Relaxed structures: LaBiAl2O6

In LaBiAl2O6, one Bi atom in 4 was replaced by Si or Ti. All runs used one cell of 40 atoms, in which the atoms and the lattice relaxed.

LaBiAl2O6 (Imm2), relaxed in HSE06 (our DFT code):
{"group": "Imm2", "cell": {"a": 5.365, "b": 7.522, "c": 5.417}, "sites": [["Al", "4d", 0, 0.246, 0.5011], ["Bi", "2b", 0, 0.5, 0.9364], ["La", "2a", 0, 0, 0.9911], ["O", "2a", 0, 0, 0.5494], ["O", "2b", 0, 0.5, 0.4999], ["O", "8e", 0.2456, 0.2739, 0.7648]]}

LaBiAl2O6 (Imm2), relaxed in BEEF-vdW (VASP):
{"group": "Imm2", "cell": {"a": 5.417, "b": 7.614, "c": 5.454}, "sites": [["Al", "4d", 0, 0.2495, 0.5024], ["Bi", "2b", 0, 0.5, 0.974], ["La", "2a", 0, 0, 0.9999], ["O", "2a", 0, 0, 0.5598], ["O", "2b", 0, 0.5, 0.4533], ["O", "8e", 0.2452, 0.2821, 0.7616]]}

LaBiAl2O6 (Imm2), relaxed in r2SCAN+D3(BJ)-ATM (our DFT code):
{"group": "Imm2", "cell": {"a": 5.363, "b": 7.527, "c": 5.406}, "sites": [["Al", "4d", 0, 0.2467, 0.5013], ["Bi", "2b", 0, 0.5, 0.9417], ["La", "2a", 0, 0, 0.9926], ["O", "2a", 0, 0, 0.547], ["O", "2b", 0, 0.5, 0.4969], ["O", "8e", 0.2455, 0.2731, 0.7643]]}

Si substituting for Bi in LaBiAl2O6 (Imm2), 1 in 4, spin-polarized, relaxed in HSE06 (our DFT code) (doubtful: the result may have an error that comes from the set-up or the analysis):
{"group": "Fmm2", "cell": {"a": 10.704, "b": 14.819, "c": 10.949}, "sites": [["Al", "8c", 0, 0.1275, 0.7483], ["Al", "8c", 0, 0.1285, 0.2442], ["Al", "16e", 0.2476, 0.1211, 0.4989], ["Bi", "4a", 0, 0, 0.966], ["Bi", "8b", 0.25, 0.25, 0.2229], ["La", "8c", 0, 0.248, 0.4963], ["La", "8d", 0.242, 0, 0.7413], ["O", "4a", 0, 0, 0.2426], ["O", "4a", 0, 0, 0.7496], ["O", "8b", 0.25, 0.25, 0.485], ["O", "8c", 0, 0.2481, 0.2807], ["O", "8d", 0.2353, 0, 0.0306], ["O", "16e", 0.1157, 0.0963, 0.3833], ["O", "16e", 0.125, 0.1131, 0.879], ["O", "16e", 0.127, 0.1416, 0.1315], ["O", "16e", 0.1284, 0.1411, 0.6317], ["Si", "4a", 0, 0, 0.406]]}

Si substituting for Bi in LaBiAl2O6 (Imm2), 1 in 4, spin-polarized, relaxed in PBEsol (our DFT code) (doubtful: the result may have an error that comes from the set-up or the analysis):
{"group": "Fmm2", "cell": {"a": 10.682, "b": 14.853, "c": 10.902}, "sites": [["Al", "8c", 0, 0.1269, 0.7493], ["Al", "8c", 0, 0.1283, 0.2533], ["Al", "16e", 0.248, 0.1221, 0.9969], ["Bi", "4a", 0, 0, 0.5276], ["Bi", "8b", 0.25, 0.25, 0.2618], ["La", "8c", 0, 0.2482, 0.9984], ["La", "8d", 0.2414, 0, 0.7546], ["O", "4a", 0, 0, 0.2572], ["O", "4a", 0, 0, 0.7515], ["O", "8b", 0.25, 0.25, 0.0233], ["O", "8c", 0, 0.248, 0.2154], ["O", "8d", 0.2346, 0, 0.4661], ["O", "16e", 0.1159, 0.096, 0.1141], ["O", "16e", 0.1252, 0.113, 0.6193], ["O", "16e", 0.1273, 0.1425, 0.3667], ["O", "16e", 0.1288, 0.1422, 0.8661], ["Si", "4a", 0, 0, 0.0906]]}

Si substituting for Bi in LaBiAl2O6 (Imm2), 1 in 4, spin-polarized, relaxed in r2SCAN (our DFT code) (doubtful: the result may have an error that comes from the set-up or the analysis):
{"group": "Fmm2", "cell": {"a": 10.731, "b": 14.848, "c": 10.961}, "sites": [["Al", "8c", 0, 0.1272, 0.2509], ["Al", "8c", 0, 0.1283, 0.7469], ["Al", "16e", 0.2477, 0.1214, 0.002], ["Bi", "4a", 0, 0, 0.4701], ["Bi", "8b", 0.25, 0.25, 0.2296], ["La", "8c", 0, 0.2479, 0.9993], ["La", "8d", 0.2421, 0, 0.2442], ["O", "4a", 0, 0, 0.2511], ["O", "4a", 0, 0, 0.7455], ["O", "8b", 0.25, 0.25, 0.4846], ["O", "8c", 0, 0.2481, 0.7828], ["O", "8d", 0.2354, 0, 0.5327], ["O", "16e", 0.1156, 0.0965, 0.8865], ["O", "16e", 0.1248, 0.1134, 0.3818], ["O", "16e", 0.1273, 0.1413, 0.6346], ["O", "16e", 0.1286, 0.1411, 0.1346], ["Si", "4a", 0, 0, 0.9095]]}

Si substituting for Bi in LaBiAl2O6 (Imm2), 1 in 4, spin-polarized, relaxed in BEEF-vdW (VASP) (doubtful: the result may have an error that comes from the set-up or the analysis):
{"group": "Fmm2", "cell": {"a": 10.835, "b": 15.014, "c": 11.055}, "sites": [["Al", "8c", 0, 0.1267, 0.25], ["Al", "8c", 0, 0.1286, 0.7464], ["Al", "16e", 0.2476, 0.1217, 0.0027], ["Bi", "4a", 0, 0, 0.4719], ["Bi", "8b", 0.25, 0.25, 0.2369], ["La", "8c", 0, 0.2481, 0.0003], ["La", "8d", 0.2418, 0, 0.2447], ["O", "4a", 0, 0, 0.248], ["O", "4a", 0, 0, 0.7445], ["O", "8b", 0.25, 0.25, 0.4777], ["O", "8c", 0, 0.2482, 0.7846], ["O", "8d", 0.2356, 0, 0.5345], ["O", "16e", 0.116, 0.0965, 0.8861], ["O", "16e", 0.1253, 0.1126, 0.3812], ["O", "16e", 0.127, 0.1422, 0.6341], ["O", "16e", 0.1287, 0.142, 0.1341], ["Si", "4a", 0, 0, 0.9092]]}

Si substituting for Bi in LaBiAl2O6 (Imm2), 1 in 4, spin-polarized, relaxed in r2SCAN+D3(BJ)-ATM (our DFT code) (doubtful: the result may have an error that comes from the set-up or the analysis):
{"group": "Fmm2", "cell": {"a": 10.703, "b": 14.819, "c": 10.926}, "sites": [["Al", "8c", 0, 0.1271, 0.2521], ["Al", "8c", 0, 0.1282, 0.756], ["Al", "16e", 0.2477, 0.1216, 0.5007], ["Bi", "4a", 0, 0, 0.032], ["Bi", "8b", 0.25, 0.25, 0.2711], ["La", "8c", 0, 0.248, 0.5032], ["La", "8d", 0.242, 0, 0.2586], ["O", "4a", 0, 0, 0.2524], ["O", "4a", 0, 0, 0.7579], ["O", "8b", 0.25, 0.25, 0.0201], ["O", "8c", 0, 0.248, 0.7202], ["O", "8d", 0.2353, 0, 0.9705], ["O", "16e", 0.1155, 0.0965, 0.6163], ["O", "16e", 0.1247, 0.1135, 0.1213], ["O", "16e", 0.1274, 0.1414, 0.8684], ["O", "16e", 0.1288, 0.1412, 0.3685], ["Si", "4a", 0, 0, 0.593]]}

Ti substituting for Bi in LaBiAl2O6 (Imm2), 1 in 4, spin-polarized, relaxed in HSE06 (our DFT code) (doubtful: the result may have an error that comes from the set-up or the analysis):
40
Lattice="-7.5753 0 -0.0309 -0.0752 0 -7.6384 3.75 -7.4955 -3.8037" pbc="T T T"
O 1.904 -7.493 -9.694
O -3.868 -5.704 -9.519
Al -1.992 -5.652 -9.541
Al 1.781 -5.591 -9.544
O -0.078 -5.623 -9.386
O -5.737 -3.755 -9.294
O -2.137 -7.493 -9.141
Ti 3.445 -7.493 -8.395
Bi -0.321 -3.712 -7.892
La -0.074 -7.493 -7.671
La -3.906 -3.759 -7.716
O 2.037 -5.989 -7.625
O -1.975 -5.341 -7.603
O -1.972 -2.13 -7.604
O -5.653 -1.628 -7.6
O -5.609 -3.755 -5.853
O -1.836 -7.493 -5.806
Al 1.88 -5.68 -5.78
O -0.01 -5.676 -5.718
Al -1.95 -5.593 -5.749
Al -1.969 -1.899 -5.741
Al -5.742 -1.838 -5.737
O -0.042 -1.786 -5.684
O -3.807 -5.559 -5.584
O -3.828 -1.866 -5.582
O -1.911 -3.735 -5.459
O 1.849 -7.493 -5.404
Bi -0.17 -7.493 -4.139
Bi -4.071 -3.777 -4.088
La -3.814 -7.493 -3.938
La -0.081 -3.731 -3.882
O -1.828 -5.862 -3.765
O 1.854 -5.36 -3.769
O -5.725 -2.149 -3.799
O -1.713 -1.501 -3.822
O -1.784 -3.735 -2.018
Al -1.87 -1.81 -1.976
Al -5.7 -1.897 -1.946
O -3.76 -1.814 -1.914
O 0.019 -1.931 -1.749

Ti substituting for Bi in LaBiAl2O6 (Imm2), 1 in 4, spin-polarized, relaxed in PBEsol (our DFT code) (doubtful: the result may have an error that comes from the set-up or the analysis):
40
Lattice="-7.5795 0 -0.022 -0.0665 0 -7.5918 3.7565 -7.5036 -3.7849" pbc="T T T"
O 1.911 -7.501 -9.659
O -3.864 -5.706 -9.48
Al -1.979 -5.646 -9.473
Al 1.789 -5.6 -9.484
O -0.07 -5.641 -9.321
O -5.743 -3.762 -9.215
O -2.142 -7.501 -9.074
Ti 3.468 -7.501 -8.374
Bi -0.271 -3.717 -7.795
La -0.054 -7.501 -7.598
O 2.064 -6.012 -7.591
O -1.982 -5.335 -7.561
La -3.891 -3.763 -7.649
O -1.988 -2.135 -7.563
O -5.635 -1.625 -7.553
O -5.627 -3.758 -5.853
O -1.831 -7.501 -5.793
O -0.007 -5.657 -5.715
Al 1.888 -5.676 -5.739
Al -1.943 -5.607 -5.708
Al -5.736 -1.852 -5.688
Al -1.967 -1.898 -5.699
O -0.041 -1.792 -5.673
O -3.805 -5.565 -5.536
O -3.826 -1.857 -5.537
O 1.837 -7.501 -5.373
O -1.92 -3.736 -5.408
Bi -0.141 -7.501 -4.067
Bi -4.028 -3.781 -4.011
La -3.803 -7.501 -3.903
O 1.835 -5.363 -3.756
La -0.068 -3.735 -3.842
O -5.738 -2.163 -3.776
O -1.692 -1.486 -3.806
O -1.812 -5.873 -3.746
O -1.804 -3.74 -2.046
Al -1.868 -1.822 -1.954
Al -5.699 -1.891 -1.923
O -3.764 -1.841 -1.93
O 0.018 -1.933 -1.729

Ti substituting for Bi in LaBiAl2O6 (Imm2), 1 in 4, spin-polarized, relaxed in r2SCAN (our DFT code) (doubtful: the result may have an error that comes from the set-up or the analysis):
40
Lattice="-7.5898 0 -0.0266 -0.071 0 -7.6475 3.7594 -7.5113 -3.8104" pbc="T T T"
O 1.904 -7.508 -9.695
Al -1.989 -5.658 -9.551
Al 1.791 -5.604 -9.553
O -3.87 -5.719 -9.524
O -0.073 -5.628 -9.409
O -5.743 -3.763 -9.311
O -2.132 -7.508 -9.168
Ti 3.472 -7.508 -8.411
Bi -0.3 -3.719 -7.889
La -0.07 -7.508 -7.674
La -3.905 -3.766 -7.715
O 2.039 -5.989 -7.637
O -1.966 -5.366 -7.613
O -1.961 -2.122 -7.611
O -5.662 -1.641 -7.608
O -5.639 -3.763 -5.856
O -1.849 -7.508 -5.813
Al 1.885 -5.689 -5.787
Al -1.951 -5.609 -5.756
O -0.009 -5.689 -5.723
Al -1.969 -1.902 -5.742
Al -5.748 -1.848 -5.74
O -0.039 -1.787 -5.687
O -3.813 -5.563 -5.597
O -3.832 -1.878 -5.599
O -1.913 -3.743 -5.474
O 1.849 -7.508 -5.422
Bi -0.161 -7.508 -4.129
Bi -4.059 -3.787 -4.079
La -3.822 -7.508 -3.937
La -0.074 -3.74 -3.878
O -1.832 -5.864 -3.771
O 1.869 -5.384 -3.774
O -5.726 -2.14 -3.802
O -1.72 -1.517 -3.826
O -1.808 -3.743 -2.019
Al -1.874 -1.817 -1.976
Al -5.711 -1.896 -1.945
O -3.768 -1.816 -1.912
O 0.018 -1.943 -1.76

Ti substituting for Bi in LaBiAl2O6 (Imm2), 1 in 4, spin-polarized, relaxed in BEEF-vdW (VASP) (doubtful: the result may have an error that comes from the set-up or the analysis):
40
Lattice="-7.6618 0 -0.023 -0.0677 0 -7.72 3.797 -7.5943 -3.8485" pbc="T T T"
O 1.938 -7.591 -9.803
O -3.902 -5.766 -9.641
Al -2 -5.717 -9.634
Al 1.807 -5.666 -9.644
O -0.07 -5.722 -9.471
O -5.814 -3.806 -9.374
O -2.162 -7.591 -9.236
Ti 3.514 -7.591 -8.506
Bi -0.277 -3.757 -7.938
La -3.938 -3.803 -7.793
La -0.058 -7.591 -7.73
O 2.086 -6.066 -7.715
O -2.012 -5.407 -7.685
O -2.012 -2.152 -7.679
O -5.691 -1.647 -7.672
O -1.847 -7.591 -5.883
O -5.676 -3.804 -5.942
Al -1.969 -5.676 -5.818
O -0.006 -5.715 -5.817
Al 1.91 -5.75 -5.848
Al -5.797 -1.872 -5.785
Al -1.99 -1.922 -5.796
O -0.037 -1.822 -5.769
O -3.846 -5.648 -5.621
O -3.867 -1.867 -5.622
O 1.854 -7.591 -5.475
O -1.95 -3.783 -5.502
Bi -0.149 -7.591 -4.137
Bi -4.074 -3.831 -4.089
La -3.854 -7.591 -3.975
La -0.073 -3.785 -3.921
O -1.711 -1.523 -3.867
O -1.827 -5.942 -3.801
O 1.853 -5.436 -3.807
O -5.809 -2.182 -3.837
O -1.811 -3.784 -2.07
Al -5.766 -1.913 -1.969
O -3.803 -1.873 -1.968
Al -1.887 -1.839 -2
O 0.019 -1.941 -1.75

Ti substituting for Bi in LaBiAl2O6 (Imm2), 1 in 4, spin-polarized, relaxed in r2SCAN+D3(BJ)-ATM (our DFT code) (doubtful: the result may have an error that comes from the set-up or the analysis):
40
Lattice="-7.575 0 -0.0241 -0.0684 0 -7.6193 3.7533 -7.4958 -3.7976" pbc="T T T"
O 1.901 -7.493 -9.663
O -3.86 -5.707 -9.492
Al -1.983 -5.644 -9.514
Al 1.791 -5.593 -9.517
O -0.07 -5.614 -9.377
O -5.728 -3.755 -9.275
O -2.123 -7.493 -9.136
Ti 3.47 -7.493 -8.375
Bi -0.29 -3.712 -7.852
La -3.893 -3.758 -7.68
La -0.069 -7.493 -7.643
O 2.04 -5.978 -7.61
O -1.961 -5.356 -7.586
O -1.957 -2.116 -7.585
O -5.649 -1.64 -7.58
O -1.852 -7.493 -5.795
Al 1.883 -5.675 -5.763
O -5.633 -3.755 -5.837
O -0.008 -5.68 -5.705
Al -1.946 -5.6 -5.732
Al -1.962 -1.897 -5.72
Al -5.736 -1.846 -5.717
O -0.038 -1.783 -5.67
O -3.804 -5.547 -5.577
O -3.823 -1.877 -5.579
O -1.907 -3.735 -5.453
O 1.849 -7.493 -5.402
Bi -0.153 -7.493 -4.107
Bi -4.043 -3.779 -4.054
La -3.81 -7.493 -3.92
La -0.071 -3.732 -3.859
O -1.827 -5.85 -3.759
O 1.865 -5.374 -3.763
O -5.714 -2.135 -3.788
O -1.714 -1.513 -3.812
O -1.811 -3.735 -2.015
Al -1.87 -1.815 -1.965
Al -5.699 -1.891 -1.935
O -3.761 -1.81 -1.907
O 0.017 -1.943 -1.755
